Relaxed structures: Fm-3m Mg2Ge(111) on P63/mmc MoTe2(0001)

4 cells of Mg2Ge(111) on 7 of MoTe2(0001), with [1-10] along [5-4-10]; the film is strained by +4.6% and +4.6% in the plane and −1.9% along its normal. The learned potential PET-MAD placed the film on the substrate, for up to three pairs of terminations. DFT then relaxed up to 6 Å on each side of the interface, with the rest of the substrate held and the rest of the film rigid, and the same atoms of each slab alone.

The interface (28 Ge, 56 Mg, 28 Mo and 56 Te atoms), relaxed in r2SCAN+rVV10:
168
Lattice="-1.7729 9.2123 0 -7.0916 -6.1415 0 0 0 64" pbc="T T F"
Te -7.097 -2.047 6.6
Te -3.551 -2.047 6.6
Te -5.324 1.024 6.6
Te -1.778 1.024 6.6
Te -7.097 4.094 6.6
Te -3.551 4.094 6.6
Te -1.778 7.165 6.6
Mo -7.099 -4.094 8.389
Mo -5.326 -1.023 8.389
Mo -1.78 -1.023 8.389
Mo -7.099 2.048 8.389
Mo -3.553 2.048 8.389
Mo -5.326 5.119 8.389
Mo -1.78 5.119 8.389
Te -7.098 -2.047 10.183
Te -3.552 -2.047 10.183
Te -5.325 1.023 10.183
Te -1.779 1.023 10.183
Te -7.098 4.094 10.183
Te -3.552 4.094 10.183
Te -1.779 7.165 10.183
Te -7.092 -4.094 13.661
Te -5.319 -1.024 13.661
Te -1.773 -1.024 13.661
Te -7.092 2.047 13.661
Te -3.546 2.047 13.661
Te -5.319 5.118 13.661
Te -1.773 5.118 13.661
Mo -7.092 -2.047 15.456
Mo -3.546 -2.047 15.456
Mo -5.319 1.024 15.456
Mo -1.773 1.024 15.456
Mo -7.092 4.094 15.456
Mo -3.546 4.094 15.456
Mo -1.773 7.165 15.456
Te -7.092 -4.094 17.252
Te -5.319 -1.024 17.252
Te -1.773 -1.024 17.252
Te -7.092 2.047 17.252
Te -3.546 2.047 17.252
Te -5.319 5.118 17.252
Te -1.773 5.118 17.252
Te -7.092 -2.047 20.781
Te -3.546 -2.047 20.781
Te -5.319 1.024 20.781
Te -1.773 1.024 20.781
Te -7.092 4.094 20.781
Te -3.546 4.094 20.781
Te -1.773 7.165 20.781
Mo -7.092 -4.094 22.576
Mo -5.319 -1.024 22.576
Mo -1.773 -1.024 22.576
Mo -7.092 2.047 22.576
Mo -3.546 2.047 22.576
Mo -5.319 5.118 22.576
Mo -1.773 5.118 22.576
Te -7.092 -2.047 24.371
Te -3.546 -2.047 24.371
Te -5.319 1.024 24.371
Te -1.773 1.024 24.371
Te -7.092 4.094 24.371
Te -3.546 4.094 24.371
Te -1.773 7.165 24.371
Te -7.113 2.059 27.845
Te -1.792 5.122 27.826
Te -7.113 -4.097 27.857
Te -5.34 -0.999 27.858
Te -1.814 -1.015 27.869
Te -3.555 2.051 27.87
Te -5.343 5.132 27.854
Mo -7.115 -2.038 29.631
Mo -7.11 4.096 29.647
Mo -3.557 4.112 29.637
Mo -1.798 7.158 29.628
Mo -3.593 -2.046 29.664
Mo -1.78 1.026 29.675
Mo -5.351 1.052 29.656
Te -5.376 -0.987 31.446
Te -1.801 -1.05 31.442
Te -7.141 2.051 31.442
Te -3.554 2.076 31.445
Te -1.784 5.125 31.411
Te -7.09 -4.076 31.453
Te -5.334 5.116 31.455
Mg -5.725 -4.88 34.393
Mg -2.142 -1.804 34.393
Mg -6.55 -0.31 34.419
Mg -3.07 2.744 34.398
Ge -4.798 -2.361 35.139
Ge -5.717 2.265 35.13
Ge -2.157 5.33 35.129
Ge -1.271 0.738 35.152
Mg -7.486 -2.857 36.062
Mg -3.92 0.21 36.076
Mg -8.36 1.757 36.057
Mg -4.817 4.821 36.057
Mg -4.813 -2.345 37.889
Mg -1.268 0.741 37.894
Mg -5.702 2.271 37.885
Mg -2.161 5.347 37.889
Ge -7.474 -2.841 38.798
Ge -3.932 0.222 38.8
Ge -8.363 1.76 38.796
Ge -4.815 4.826 38.799
Mg -5.702 -4.891 39.683
Mg -2.156 -1.82 39.683
Mg -6.588 -0.285 39.683
Mg -3.043 2.786 39.683
Mg -7.475 -2.843 41.514
Mg -3.929 0.228 41.514
Mg -8.361 1.763 41.514
Mg -4.816 4.834 41.514
Ge -5.701 -4.891 42.395
Ge -2.156 -1.82 42.395
Ge -6.588 -0.285 42.395
Ge -3.042 2.786 42.395
Mg -4.815 -2.332 43.275
Mg -1.27 0.738 43.275
Mg -5.702 2.274 43.275
Mg -2.156 5.345 43.275
Mg -5.702 -4.89 45.106
Mg -2.156 -1.819 45.106
Mg -6.589 -0.284 45.106
Mg -3.043 2.787 45.106
Ge -4.815 -2.332 45.987
Ge -1.269 0.739 45.987
Ge -5.701 2.274 45.987
Ge -2.156 5.345 45.987
Mg -7.475 -2.844 46.867
Mg -3.929 0.227 46.867
Mg -8.361 1.762 46.867
Mg -4.815 4.833 46.867
Mg -4.816 -2.331 48.698
Mg -1.27 0.74 48.698
Mg -5.702 2.275 48.698
Mg -2.156 5.346 48.698
Ge -7.474 -2.844 49.579
Ge -3.929 0.227 49.579
Ge -8.361 1.762 49.579
Ge -4.815 4.833 49.579
Mg -5.702 -4.891 50.459
Mg -2.156 -1.82 50.459
Mg -6.588 -0.285 50.459
Mg -3.043 2.786 50.459
Mg -7.475 -2.843 52.29
Mg -3.929 0.228 52.29
Mg -8.361 1.763 52.29
Mg -4.816 4.834 52.29
Ge -5.703 -4.891 53.156
Ge -2.157 -1.82 53.156
Ge -6.589 -0.285 53.156
Ge -3.043 2.786 53.156
Mg -4.814 -2.332 54.072
Mg -1.268 0.738 54.072
Mg -5.701 2.274 54.072
Mg -2.155 5.345 54.072
Mg -5.703 -4.889 55.861
Mg -2.157 -1.818 55.861
Mg -6.589 -0.283 55.861
Mg -3.043 2.788 55.861
Ge -4.819 -2.335 56.836
Ge -1.273 0.736 56.836
Ge -5.705 2.271 56.836
Ge -2.16 5.342 56.836
Mg -7.477 -2.842 57.426
Mg -3.932 0.229 57.426
Mg -8.364 1.764 57.426
Mg -4.818 4.835 57.426

The strained slab of Fm-3m Mg2Ge(111) alone (28 Ge and 56 Mg atoms), relaxed in r2SCAN+rVV10:
84
Lattice="-1.7729 9.2123 0 -7.0916 -6.1415 0 0 0 36" pbc="T T F"
Mg -5.723 -4.898 6.56
Mg -2.178 -1.827 6.559
Mg -6.608 -0.292 6.561
Mg -3.064 2.779 6.559
Ge -4.836 -2.34 7.157
Ge -1.29 0.731 7.157
Ge -5.722 2.266 7.157
Ge -2.176 5.338 7.156
Mg -7.493 -2.849 8.127
Mg -3.945 0.222 8.129
Mg -8.379 1.755 8.128
Mg -4.833 4.829 8.128
Mg -4.831 -2.333 9.918
Mg -1.284 0.737 9.919
Mg -5.716 2.273 9.918
Mg -2.17 5.343 9.919
Ge -7.49 -2.845 10.831
Ge -3.945 0.226 10.831
Ge -8.377 1.761 10.831
Ge -4.831 4.832 10.832
Mg -5.717 -4.892 11.699
Mg -2.171 -1.821 11.699
Mg -6.603 -0.286 11.699
Mg -3.058 2.785 11.699
Mg -7.49 -2.844 13.53
Mg -3.944 0.227 13.53
Mg -8.377 1.762 13.53
Mg -4.831 4.833 13.53
Ge -5.717 -4.892 14.41
Ge -2.171 -1.821 14.41
Ge -6.603 -0.286 14.41
Ge -3.057 2.785 14.41
Mg -4.83 -2.333 15.291
Mg -1.285 0.738 15.291
Mg -5.717 2.273 15.291
Mg -2.171 5.344 15.291
Mg -5.717 -4.891 17.122
Mg -2.171 -1.82 17.122
Mg -6.604 -0.285 17.122
Mg -3.058 2.786 17.122
Ge -4.83 -2.333 18.003
Ge -1.284 0.738 18.003
Ge -5.717 2.273 18.003
Ge -2.171 5.344 18.003
Mg -7.49 -2.845 18.883
Mg -3.944 0.226 18.883
Mg -8.376 1.761 18.883
Mg -4.831 4.832 18.883
Mg -4.831 -2.332 20.714
Mg -1.285 0.739 20.714
Mg -5.717 2.274 20.714
Mg -2.171 5.345 20.714
Ge -7.489 -2.845 21.595
Ge -3.944 0.226 21.595
Ge -8.376 1.761 21.595
Ge -4.83 4.832 21.595
Mg -5.717 -4.892 22.475
Mg -2.171 -1.821 22.475
Mg -6.603 -0.286 22.475
Mg -3.058 2.785 22.475
Mg -7.49 -2.844 24.306
Mg -3.944 0.227 24.306
Mg -8.377 1.762 24.306
Mg -4.831 4.833 24.306
Ge -5.718 -4.892 25.172
Ge -2.172 -1.821 25.172
Ge -6.604 -0.286 25.172
Ge -3.059 2.785 25.172
Mg -4.829 -2.333 26.088
Mg -1.283 0.738 26.088
Mg -5.716 2.273 26.088
Mg -2.17 5.344 26.088
Mg -5.718 -4.89 27.877
Mg -2.172 -1.819 27.877
Mg -6.604 -0.284 27.877
Mg -3.058 2.787 27.877
Ge -4.834 -2.336 28.851
Ge -1.288 0.735 28.851
Ge -5.721 2.27 28.851
Ge -2.175 5.341 28.851
Mg -7.493 -2.843 29.441
Mg -3.947 0.228 29.441
Mg -8.379 1.763 29.441
Mg -4.833 4.834 29.441
